Relaxed structures from a DFT study of C on Si's site next to Sb on Si's site in Si (Fd-3m)

They can include metastable forms, forms that only their symmetry keeps from distorting, and reference structures, such as a clean host or a free molecule. Many lattices were held, and may come from another functional. Learned potentials proposed many of the starting structures, and made any amorphous part.

A supercell with the defect (1 C, 1 Sb and 62 Si atoms, charge -1), relaxed in r2SCAN:
64
Lattice="10.8884 0 0 0 0 10.8885 0 -10.8885 0" pbc="T T T"
Si 1 -4.637 0.555
Si 3.325 -2.352 0.578
Si 6.103 -10.255 0.676
Si 0.668 -10.208 0.681
Si 3.422 -7.517 0.706
Si 8.907 -7.437 0.659
Si 6.138 -4.783 0.699
Si 8.849 -2.043 0.695
Si 10.332 -3.396 1.94
Si 2.058 -0.775 1.937
Si 10.22 -8.834 2.036
Si 2.068 -6.125 2.041
Si 7.525 -6.124 2.041
Si 4.763 -3.434 2.05
Si 4.779 -8.879 2.052
Si 7.475 -0.7 2.054
Si 3.391 -10.26 3.366
Si 8.842 -10.201 3.386
Si 0.691 -7.48 3.396
Si 6.137 -7.488 3.404
Si 3.422 -4.789 3.433
Si 8.909 -4.743 3.354
Si 6.099 -2.056 3.406
Si 0.697 -2.037 3.391
Si 7.474 -3.405 4.734
Si 10.211 -0.672 4.736
Si 2.055 -8.839 4.755
Si 7.489 -8.849 4.766
Si 4.778 -6.137 4.795
Si 10.221 -6.12 4.751
Si 2.049 -3.405 4.769
Si 4.749 -0.697 4.767
Si 0.669 -10.191 6.109
Si 6.092 -10.196 6.117
Si 8.84 -7.468 6.118
Si 0.667 -4.763 6.125
Si 3.404 -2.059 6.15
Si 8.793 -2.009 6.063
Si 3.387 -7.447 6.177
Si 6.102 -4.759 6.17
Si 10.069 -3.436 7.356
Si 2.059 -0.634 7.44
Si 4.746 -8.847 7.503
Si 10.209 -8.819 7.477
Si 7.474 -6.134 7.505
Si 7.462 -0.664 7.471
Si 2.056 -6.018 7.581
Si 4.7 -3.425 7.582
Si 8.795 -10.148 8.816
Si 0.696 -7.475 8.842
Si 8.85 -4.778 8.848
Si 6.128 -2.045 8.848
Si 3.406 -10.234 8.865
Si 6.098 -7.487 8.861
Sb 0.697 -2.206 9.008
Si 3.323 -4.661 9.158
Si 2.049 -8.853 10.21
Si 7.473 -8.818 10.21
Si 4.762 -6.133 10.239
Si 10.332 -6.023 10.202
Si 7.497 -3.408 10.212
Si 4.703 -0.779 10.23
Si 10.072 -0.554 10.243
C 2.476 -3.764 10.571

A supercell with the defect (1 C, 1 Sb and 62 Si atoms, charge -1), relaxed in HSE06:
64
Lattice="10.8884 0 0 0 0 10.8885 0 -10.8885 0" pbc="T T T"
Si 1.007 -4.634 0.551
Si 3.326 -2.357 0.576
Si 6.103 -10.256 0.676
Si 0.668 -10.21 0.679
Si 3.421 -7.516 0.706
Si 8.909 -7.435 0.657
Si 6.138 -4.783 0.7
Si 8.849 -2.041 0.693
Si 10.336 -3.394 1.935
Si 2.058 -0.778 1.934
Si 10.221 -8.833 2.034
Si 2.066 -6.124 2.04
Si 7.526 -6.124 2.04
Si 4.779 -8.879 2.052
Si 4.765 -3.433 2.051
Si 7.475 -0.7 2.054
Si 3.389 -10.262 3.365
Si 8.842 -10.2 3.385
Si 0.692 -7.481 3.396
Si 6.138 -7.488 3.403
Si 3.421 -4.79 3.432
Si 8.911 -4.742 3.352
Si 6.099 -2.057 3.407
Si 0.697 -2.037 3.39
Si 7.475 -3.407 4.732
Si 10.211 -0.671 4.735
Si 2.055 -8.84 4.756
Si 7.488 -8.849 4.765
Si 4.778 -6.137 4.794
Si 10.222 -6.119 4.75
Si 2.048 -3.405 4.768
Si 4.747 -0.698 4.767
Si 0.669 -10.193 6.112
Si 6.091 -10.196 6.116
Si 8.839 -7.467 6.117
Si 0.667 -4.761 6.127
Si 8.791 -2.007 6.061
Si 3.386 -7.446 6.178
Si 6.102 -4.758 6.171
Si 3.401 -2.06 6.153
Si 10.069 -3.43 7.357
Si 2.051 -0.642 7.448
Si 4.745 -8.847 7.504
Si 10.209 -8.818 7.476
Si 7.474 -6.134 7.505
Si 7.46 -0.664 7.47
Si 2.056 -6.015 7.584
Si 4.7 -3.426 7.584
Si 8.792 -10.146 8.814
Si 0.696 -7.474 8.842
Si 8.85 -4.775 8.847
Si 6.127 -2.045 8.848
Si 3.403 -10.237 8.865
Si 6.098 -7.487 8.862
Sb 0.69 -2.211 9.013
Si 3.324 -4.659 9.163
Si 2.049 -8.852 10.21
Si 7.473 -8.816 10.211
Si 4.763 -6.133 10.239
Si 10.335 -6.019 10.2
Si 7.496 -3.407 10.212
Si 4.703 -0.78 10.231
Si 10.072 -0.554 10.237
C 2.488 -3.774 10.582

A supercell with the defect (1 C, 1 Sb and 62 Si atoms, charge -1), relaxed in PBEsol:
64
Lattice="10.8884 0 0 0 0 10.8885 0 -10.8885 0" pbc="T T T"
Si 0.983 -4.623 0.54
Si 3.323 -2.334 0.564
Si 6.109 -10.253 0.68
Si 0.668 -10.2 0.685
Si 3.423 -7.517 0.708
Si 8.909 -7.438 0.656
Si 6.137 -4.779 0.696
Si 8.849 -2.044 0.704
Si 10.335 -3.395 1.94
Si 2.063 -0.769 1.932
Si 10.216 -8.834 2.036
Si 2.069 -6.115 2.032
Si 7.526 -6.121 2.038
Si 4.751 -3.434 2.038
Si 4.782 -8.877 2.054
Si 7.474 -0.701 2.061
Si 3.392 -10.259 3.366
Si 8.845 -10.203 3.391
Si 0.689 -7.482 3.398
Si 6.142 -7.488 3.404
Si 3.424 -4.792 3.434
Si 8.911 -4.74 3.354
Si 6.084 -2.057 3.404
Si 0.704 -2.037 3.391
Si 7.475 -3.404 4.732
Si 10.219 -0.672 4.738
Si 7.492 -8.85 4.767
Si 2.057 -8.848 4.764
Si 4.782 -6.139 4.794
Si 10.217 -6.12 4.751
Si 2.055 -3.407 4.768
Si 4.743 -0.695 4.771
Si 0.675 -10.214 6.132
Si 6.091 -10.195 6.116
Si 8.842 -7.471 6.12
Si 0.668 -4.766 6.117
Si 8.799 -2.007 6.06
Si 3.387 -7.446 6.176
Si 6.108 -4.763 6.168
Si 3.407 -2.066 6.155
Si 10.066 -3.455 7.347
Si 4.741 -8.849 7.502
Si 10.216 -8.821 7.476
Si 7.474 -6.14 7.508
Si 2.057 -0.673 7.479
Si 7.468 -0.661 7.467
Si 2.059 -6.012 7.577
Si 4.712 -3.427 7.576
Si 8.802 -10.146 8.814
Si 0.703 -7.476 8.842
Si 8.851 -4.787 8.85
Si 6.137 -2.045 8.848
Si 3.41 -10.24 8.872
Si 6.085 -7.485 8.863
Si 3.321 -4.645 9.14
Sb 0.696 -2.273 9.074
Si 2.055 -8.853 10.211
Si 7.475 -8.817 10.208
Si 4.75 -6.121 10.24
Si 10.335 -6.024 10.201
Si 7.505 -3.408 10.212
Si 4.715 -0.774 10.233
Si 10.07 -0.546 10.261
C 2.4 -3.676 10.483

A supercell with the defect (1 C, 1 Sb and 62 Si atoms, charge -1), relaxed in RPBE:
64
Lattice="10.8884 0 0 0 0 10.8885 0 -10.8885 0" pbc="T T T"
Si 0.985 -4.63 0.548
Si 3.33 -2.335 0.572
Si 6.108 -10.252 0.678
Si 0.669 -10.202 0.683
Si 3.422 -7.516 0.707
Si 8.909 -7.437 0.656
Si 6.139 -4.78 0.696
Si 8.848 -2.041 0.7
Si 10.331 -3.395 1.939
Si 2.063 -0.769 1.933
Si 10.218 -8.834 2.036
Si 2.067 -6.121 2.037
Si 7.527 -6.122 2.039
Si 4.758 -3.434 2.044
Si 4.78 -8.878 2.054
Si 7.474 -0.701 2.059
Si 3.391 -10.259 3.366
Si 8.844 -10.202 3.389
Si 0.69 -7.483 3.399
Si 6.14 -7.487 3.403
Si 3.423 -4.791 3.432
Si 8.911 -4.74 3.354
Si 6.09 -2.057 3.406
Si 0.702 -2.036 3.389
Si 7.475 -3.405 4.732
Si 10.217 -0.671 4.737
Si 2.057 -8.847 4.763
Si 7.49 -8.85 4.767
Si 4.78 -6.139 4.794
Si 10.219 -6.12 4.751
Si 2.052 -3.406 4.767
Si 4.743 -0.697 4.77
Si 0.673 -10.208 6.127
Si 6.091 -10.195 6.115
Si 8.841 -7.469 6.118
Si 0.668 -4.764 6.119
Si 8.796 -2.007 6.059
Si 3.386 -7.448 6.176
Si 6.107 -4.761 6.168
Si 3.404 -2.063 6.154
Si 10.065 -3.449 7.346
Si 4.742 -8.849 7.503
Si 10.213 -8.819 7.476
Si 7.473 -6.139 7.507
Si 2.054 -0.664 7.47
Si 7.465 -0.662 7.468
Si 2.06 -6.014 7.576
Si 4.709 -3.427 7.576
Si 8.797 -10.144 8.813
Si 0.701 -7.474 8.841
Si 8.85 -4.783 8.847
Si 6.133 -2.044 8.847
Si 3.407 -10.238 8.869
Si 6.09 -7.487 8.862
Si 3.327 -4.654 9.14
Sb 0.694 -2.26 9.063
Si 2.052 -8.852 10.21
Si 7.474 -8.816 10.21
Si 4.756 -6.127 10.239
Si 10.332 -6.023 10.201
Si 7.502 -3.407 10.212
Si 4.712 -0.773 10.232
Si 10.068 -0.543 10.255
C 2.434 -3.711 10.518
